Relaxed structures: Fm-3m VN(100) on Pm-3m BaZrO3(100)

2 cells of VN(100) on 1 of BaZrO3(100), with [010] along [010]; the film is strained by +2.3% and +2.3% in the plane and −1.0% along its normal. The learned potential PET-MAD placed the film on the substrate, for up to three pairs of terminations. DFT then relaxed up to 6 Å on each side of the interface, with the rest of the substrate held and the rest of the film rigid, and the same atoms of each slab alone.

The interface (5 Ba, 12 N, 15 O, 12 V and 5 Zr atoms), relaxed in r2SCAN+rVV10:
49
Lattice="4.1947 0 0 0 4.1947 0 0 0 44.8" pbc="T T F"
O 2.089 2.092 6.851
Ba 0.007 0.002 7.001
Zr 2.098 2.097 8.892
O 4.193 2.091 8.918
O 2.095 4.192 8.918
O 2.097 2.096 11.043
Ba 0 4.194 11.066
O 2.097 0 13.133
O 0 2.097 13.133
Zr 2.097 2.097 13.133
Ba 0 0 15.23
O 2.097 2.097 15.23
O 2.097 0 17.327
O 0 2.097 17.327
Zr 2.097 2.097 17.327
Ba 0 0 19.424
O 2.097 2.097 19.424
O 2.098 0.002 21.524
Zr 2.097 2.099 21.516
O 4.194 2.101 21.524
O 2.093 2.1 23.612
Ba 4.192 0.001 23.663
O 2.138 0.011 25.738
O 0.004 2.145 25.739
Zr 2.095 2.099 25.689
N 2.11 2.115 27.831
N 0.065 0.07 27.878
V 4.145 2.267 27.917
V 2.26 4.156 27.915
V 2.34 2.348 29.768
N 2.149 0.177 29.859
N 0.171 2.152 29.857
V 4.175 4.177 29.889
V 2.321 0.016 31.847
N 2.178 2.186 31.826
V 0.009 2.33 31.84
N 0.167 0.177 31.898
V 0.111 0.122 33.85
N 2.208 0.122 33.85
N 0.111 2.22 33.85
V 2.208 2.22 33.85
N 0.122 0.123 35.87
V 2.22 0.123 35.95
V 0.123 2.221 35.95
N 2.219 2.221 35.87
V 0.113 0.123 37.747
V 2.211 2.221 37.747
N 2.215 0.125 37.97
N 0.117 2.222 37.97

The strained slab of Fm-3m VN(100) alone (12 N and 12 V atoms), relaxed in r2SCAN+rVV10:
24
Lattice="4.1947 0 0 0 4.1947 0 0 0 24" pbc="T T F"
N 0.064 0.042 6.885
N 2.169 2.147 6.885
V 4.194 2.211 7.118
V 2.232 4.173 7.118
N 2.094 0.116 8.981
N 0.138 2.071 8.981
V 2.284 2.262 8.975
V 4.143 4.12 8.973
N 0.118 0.095 10.982
N 2.115 2.093 10.982
V 4.149 2.257 10.997
V 2.281 4.126 10.999
V 0.063 0.045 12.979
N 2.16 0.045 12.979
N 0.063 2.143 12.979
V 2.16 2.143 12.979
N 0.073 0.046 14.998
N 2.171 2.144 14.998
V 2.172 0.046 15.077
V 0.074 2.144 15.077
V 0.065 0.046 16.875
V 2.162 2.144 16.875
N 2.167 0.048 17.098
N 0.069 2.145 17.098

The interface (5 Ba, 12 N, 15 O, 12 V and 5 Zr atoms), relaxed in r2SCAN+rVV10:
49
Lattice="4.1947 0 0 0 4.1947 0 0 0 44.8" pbc="T T F"
O 0.002 2.095 6.815
Zr 2.095 2.093 6.843
O 2.101 4.192 6.816
O 2.1 2.096 8.826
Ba 4.193 4.192 8.75
O 0.001 2.095 10.937
Zr 2.095 2.096 10.946
O 2.1 4.194 10.938
Ba 0 0 13.021
O 2.097 2.097 13.021
O 2.097 0 15.118
O 0 2.097 15.118
Zr 2.097 2.097 15.118
Ba 0 0 17.216
O 2.097 2.097 17.216
O 2.097 0 19.313
O 0 2.097 19.313
Zr 2.097 2.097 19.313
Ba 4.189 0.007 21.374
O 2.102 2.097 21.406
O 2.097 0.006 23.478
Zr 2.082 2.115 23.533
O 4.194 2.104 23.477
Ba 4.119 0.066 25.366
O 2.169 2.051 25.612
N 0.199 1.908 27.805
V 2.182 2.048 27.814
N 2.338 4.041 27.795
V 0.334 3.924 28.147
N 2.35 1.885 29.828
V 2.196 3.918 29.844
V 0.316 2.032 29.871
N 0.128 4.095 29.969
N 0.138 1.895 31.899
V 2.176 2.051 31.872
V 0.314 3.918 31.947
N 2.328 4.087 31.888
V 0.186 1.936 33.894
N 2.283 1.936 33.894
N 0.186 4.033 33.894
V 2.283 4.033 33.894
N 0.196 1.937 35.913
N 2.294 4.035 35.913
V 2.295 1.937 35.993
V 0.197 4.034 35.993
V 0.188 1.937 37.79
V 2.285 4.035 37.79
N 2.289 1.938 38.014
N 0.192 4.036 38.014
